Relaxed structures: Na2TlPO4

In Na2TlPO4, every Na atom was replaced by Li, K, Rb or Ag. Each began in the structure of Na2TlPO4, and the atoms and the lattice relaxed within its symmetry.

Na2TlPO4 (I-42m), relaxed in AM05 (VASP):
{"group": "I-42m", "cell": {"a": 5.642, "c": 7.431}, "sites": [["Na", "4d", 0, 0.5, 0.25], ["O", "8i", 0.1599, 0.1599, 0.379], ["P", "2b", 0, 0, 0.5], ["Tl", "2a", 0, 0, 0]]}

Na2TlPO4 (I-42m), relaxed in HSEsol (our DFT code):
{"group": "I-42m", "cell": {"a": 5.583, "c": 7.303}, "sites": [["Na", "4d", 0, 0.5, 0.25], ["O", "8i", 0.1598, 0.1598, 0.3783], ["P", "2b", 0, 0, 0.5], ["Tl", "2a", 0, 0, 0]]}

Li2TlPO4 (I-42m), relaxed in PBEsol (our DFT code):
{"group": "I-42m", "cell": {"a": 5.251, "c": 7.185}, "sites": [["Li", "4d", 0, 0.5, 0.25], ["O", "8i", 0.1686, 0.1686, 0.3705], ["P", "2b", 0, 0, 0.5], ["Tl", "2a", 0, 0, 0]]}

Li2TlPO4 (I-42m), relaxed in AM05 (VASP):
{"group": "I-42m", "cell": {"a": 5.272, "c": 7.244}, "sites": [["Li", "4d", 0, 0.5, 0.25], ["O", "8i", 0.1681, 0.1681, 0.3717], ["P", "2b", 0, 0, 0.5], ["Tl", "2a", 0, 0, 0]]}

Li2TlPO4 (I-42m), relaxed in HSEsol (our DFT code):
{"group": "I-42m", "cell": {"a": 5.225, "c": 7.16}, "sites": [["Li", "4d", 0, 0.5, 0.25], ["O", "8i", 0.1677, 0.1677, 0.3715], ["P", "2b", 0, 0, 0.5], ["Tl", "2a", 0, 0, 0]]}

K2TlPO4 (I-42m), unstable to distortion according to a learned potential, relaxed in AM05 (VASP):
{"group": "I-42m", "cell": {"a": 6.421, "c": 7.023}, "sites": [["K", "4d", 0, 0.5, 0.25], ["O", "8i", 0.1405, 0.1405, 0.3716], ["P", "2b", 0, 0, 0.5], ["Tl", "2a", 0, 0, 0]]}

K2TlPO4 (I-42m), unstable to distortion according to a learned potential, relaxed in HSEsol (our DFT code):
{"group": "I-42m", "cell": {"a": 6.326, "c": 6.95}, "sites": [["K", "4d", 0, 0.5, 0.25], ["O", "8i", 0.1412, 0.1412, 0.3721], ["P", "2b", 0, 0, 0.5], ["Tl", "2a", 0, 0, 0]]}

Rb2TlPO4 (I-42m), unstable to distortion according to a learned potential, relaxed in PBEsol (our DFT code):
{"group": "I-42m", "cell": {"a": 6.697, "c": 6.889}, "sites": [["O", "8i", 0.1344, 0.1344, 0.3685], ["P", "2b", 0, 0, 0.5], ["Rb", "4d", 0, 0.5, 0.25], ["Tl", "2a", 0, 0, 0]]}

Rb2TlPO4 (I-42m), unstable to distortion according to a learned potential, relaxed in r2SCAN (our DFT code):
{"group": "I-42m", "cell": {"a": 6.725, "c": 6.932}, "sites": [["O", "8i", 0.1332, 0.1332, 0.3703], ["P", "2b", 0, 0, 0.5], ["Rb", "4d", 0, 0.5, 0.25], ["Tl", "2a", 0, 0, 0]]}

Rb2TlPO4 (I-42m), unstable to distortion according to a learned potential, relaxed in AM05 (VASP):
{"group": "I-42m", "cell": {"a": 6.768, "c": 6.953}, "sites": [["O", "8i", 0.1329, 0.1329, 0.3693], ["P", "2b", 0, 0, 0.5], ["Rb", "4d", 0, 0.5, 0.25], ["Tl", "2a", 0, 0, 0]]}

Rb2TlPO4 (I-42m), unstable to distortion according to a learned potential, relaxed in HSEsol (our DFT code):
{"group": "I-42m", "cell": {"a": 6.667, "c": 6.876}, "sites": [["O", "8i", 0.1335, 0.1335, 0.3697], ["P", "2b", 0, 0, 0.5], ["Rb", "4d", 0, 0.5, 0.25], ["Tl", "2a", 0, 0, 0]]}

Ag2TlPO4 (I-42m), relaxed in PBEsol (our DFT code):
{"group": "I-42m", "cell": {"a": 5.679, "c": 7.213}, "sites": [["Ag", "4d", 0, 0.5, 0.25], ["O", "8i", 0.1594, 0.1594, 0.3766], ["P", "2b", 0, 0, 0.5], ["Tl", "2a", 0, 0, 0]]}

Ag2TlPO4 (I-42m), relaxed in r2SCAN (our DFT code):
{"group": "I-42m", "cell": {"a": 5.731, "c": 7.243}, "sites": [["Ag", "4d", 0, 0.5, 0.25], ["O", "8i", 0.1571, 0.1571, 0.3778], ["P", "2b", 0, 0, 0.5], ["Tl", "2a", 0, 0, 0]]}

Ag2TlPO4 (I-42m), relaxed in AM05 (VASP):
{"group": "I-42m", "cell": {"a": 5.681, "c": 7.312}, "sites": [["Ag", "4d", 0, 0.5, 0.25], ["O", "8i", 0.1592, 0.1592, 0.378], ["P", "2b", 0, 0, 0.5], ["Tl", "2a", 0, 0, 0]]}

Ag2TlPO4 (I-42m), relaxed in HSEsol (our DFT code):
{"group": "I-42m", "cell": {"a": 5.649, "c": 7.281}, "sites": [["Ag", "4d", 0, 0.5, 0.25], ["O", "8i", 0.1584, 0.1584, 0.3789], ["P", "2b", 0, 0, 0.5], ["Tl", "2a", 0, 0, 0]]}

Ag2TlPO4 (I-42m), held on the lattice of Na2TlPO4, relaxed in HSE06 (our DFT code):
{"group": "I-42m", "cell": {"a": 5.62, "c": 7.49}, "sites": [["Ag", "4d", 0, 0.5, 0.25], ["O", "8i", 0.1593, 0.1593, 0.3821], ["P", "2b", 0, 0, 0.5], ["Tl", "2a", 0, 0, 0]]}

Ag2TlPO4 (I-42m), held on the lattice of Na2TlPO4, relaxed in PBEsol (our DFT code):
{"group": "I-42m", "cell": {"a": 5.622, "c": 7.308}, "sites": [["Ag", "4d", 0, 0.5, 0.25], ["O", "8i", 0.1608, 0.1608, 0.3782], ["P", "2b", 0, 0, 0.5], ["Tl", "2a", 0, 0, 0]]}

Ag2TlPO4 (I-42m), held on the lattice of Na2TlPO4, relaxed in r2SCAN (our DFT code):
{"group": "I-42m", "cell": {"a": 5.614, "c": 7.344}, "sites": [["Ag", "4d", 0, 0.5, 0.25], ["O", "8i", 0.1598, 0.1598, 0.3798], ["P", "2b", 0, 0, 0.5], ["Tl", "2a", 0, 0, 0]]}

Ag2TlPO4 (I-42m), held on the lattice of Na2TlPO4, relaxed in AM05 (VASP):
{"group": "I-42m", "cell": {"a": 5.641, "c": 7.434}, "sites": [["Ag", "4d", 0, 0.5, 0.25], ["O", "8i", 0.1602, 0.1602, 0.3798], ["P", "2b", 0, 0, 0.5], ["Tl", "2a", 0, 0, 0]]}

Ag2TlPO4 (I-42m), held on the lattice of Na2TlPO4, relaxed in HSEsol (our DFT code):
{"group": "I-42m", "cell": {"a": 5.583, "c": 7.304}, "sites": [["Ag", "4d", 0, 0.5, 0.25], ["O", "8i", 0.1599, 0.1599, 0.3796], ["P", "2b", 0, 0, 0.5], ["Tl", "2a", 0, 0, 0]]}
